Relaxed point defects in Ge2Y2O7 (Fd-3m)

Each is one defect in a periodic cell, named by the atoms that it adds and removes. Nearby atoms may have rearranged, and its site needn't be the most stable one. Unless it was free, the lattice is the bulk crystal's, which may come from another functional.

One O vacancy (Ge24O83Y24), relaxed in r2SCAN:
131
Lattice="9.9154 -4.9577 4.9577 19.8308 0 0 14.8731 -4.9577 19.8308" pbc="T T T"
Ge 9.919 -0.001 0
O 21.031 -0.783 1.209
O 11.153 -0.762 1.251
O 13.625 -1.258 1.742
O 3.75 -1.179 1.65
Ge 4.955 -2.462 2.464
Y 9.935 -2.48 2.497
Ge 14.865 -2.493 2.499
Y 19.858 -2.452 2.486
O 23.544 -3.218 3.701
O 15.62 -1.259 3.738
O 5.708 -1.222 3.7
O 8.672 -1.238 3.717
O 18.583 -1.242 3.721
O 21.574 -1.202 3.681
O 13.661 -3.307 3.784
O 11.656 -1.277 3.756
O 11.116 -3.748 4.176
O 21.07 -3.708 4.197
Ge 22.309 -2.455 4.934
Y 24.776 -4.953 4.963
Y 7.428 -2.477 4.956
Y 17.355 -2.483 4.962
Ge 12.391 -2.591 5.07
O 9.145 -3.717 6.196
O 16.064 -3.72 6.199
O 19.069 -3.72 6.199
O 23.066 -3.718 6.197
O 26.022 -3.718 6.197
O 11.116 -1.697 6.227
O 21.07 -1.718 6.187
Ge 12.398 -4.832 7.311
Y 17.357 -4.955 7.434
Y 27.256 -4.96 7.439
Ge 19.835 -2.479 7.437
Y 24.776 -2.485 7.432
Ge 22.307 -4.982 7.46
Ge 9.884 -2.466 7.45
Y 14.992 -2.403 7.516
O 11.116 -3.688 8.219
O 21.069 -3.73 8.199
O 13.666 -4.129 8.616
O 23.541 -4.221 8.694
O 8.647 -3.235 8.673
O 18.598 -3.232 8.679
O 16.139 -3.712 9.167
O 26.012 -3.729 9.163
Y 19.851 -4.976 9.916
Ge 24.781 -4.978 9.93
Y 29.774 -4.965 9.889
Ge 14.87 -4.943 9.898
Y 12.395 -2.48 9.9
Y 22.306 -2.482 9.919
Ge 27.252 -2.483 9.912
O 23.577 -6.263 10.744
O 33.459 -6.179 10.654
O 16.1 -5.708 11.147
O 11.164 -3.724 11.146
O 14.114 -3.708 11.138
O 26.05 -5.711 11.161
O 18.117 -3.715 11.166
O 21.069 -3.717 11.162
O 24.021 -3.74 11.164
O 28.029 -3.716 11.152
O 18.565 -6.197 11.641
O 28.511 -6.2 11.639
Y 12.397 -4.957 12.39
Ge 17.341 -4.957 12.394
Y 22.302 -4.971 12.398
Ge 27.286 -4.945 12.393
O 16.109 -3.718 13.149
O 26.028 -3.724 13.152
O 16.58 -6.199 13.632
O 20.57 -6.184 13.648
O 26.529 -6.19 13.644
O 30.51 -6.199 13.632
O 33.46 -6.202 13.632
O 18.58 -4.198 13.645
O 28.516 -4.199 13.63
O 23.558 -6.179 13.65
O 11.162 -3.72 14.111
O 21.059 -3.713 14.126
Ge 27.29 -7.436 14.892
Y 14.873 -4.969 14.878
Ge 19.822 -4.958 14.883
Ge 29.753 -4.952 14.871
Y 24.771 -4.923 14.892
O 18.581 -6.201 15.63
O 28.514 -6.189 15.636
O 26.035 -6.675 16.114
O 35.933 -6.69 16.108
O 21.07 -5.715 16.118
O 30.982 -5.712 16.112
O 23.558 -6.193 16.593
O 33.453 -6.209 16.592
Y 19.813 -7.456 17.317
Ge 24.795 -7.434 17.347
Ge 22.328 -4.956 17.339
Y 29.746 -7.442 17.363
Ge 34.695 -7.446 17.352
Y 17.344 -4.961 17.366
Y 27.27 -4.954 17.352
Ge 32.214 -4.958 17.351
O 23.556 -8.199 18.583
O 33.455 -8.194 18.595
O 18.6 -6.214 18.573
O 21.572 -6.207 18.584
O 25.552 -6.195 18.593
O 28.502 -6.195 18.597
O 31.453 -6.195 18.593
O 35.443 -6.211 18.578
Ge 22.333 -7.456 19.831
Y 27.263 -7.441 19.834
Ge 32.209 -7.433 19.834
Y 37.183 -7.421 19.832
Y 19.95 -5.037 19.755
Ge 34.672 -4.971 19.818
O 23.555 -6.2 20.584
O 33.436 -6.194 20.587
O 23.075 -8.687 21.067
O 26.027 -8.683 21.069
O 28.979 -8.685 21.092
O 32.987 -8.673 21.068
O 35.952 -8.667 21.076
O 38.902 -8.66 21.06
O 21.097 -6.688 21.064
O 30.97 -6.684 21.081
O 31.008 -8.682 23.063
O 40.889 -8.668 23.06
O 23.523 -9.162 23.549
O 33.469 -9.16 23.552
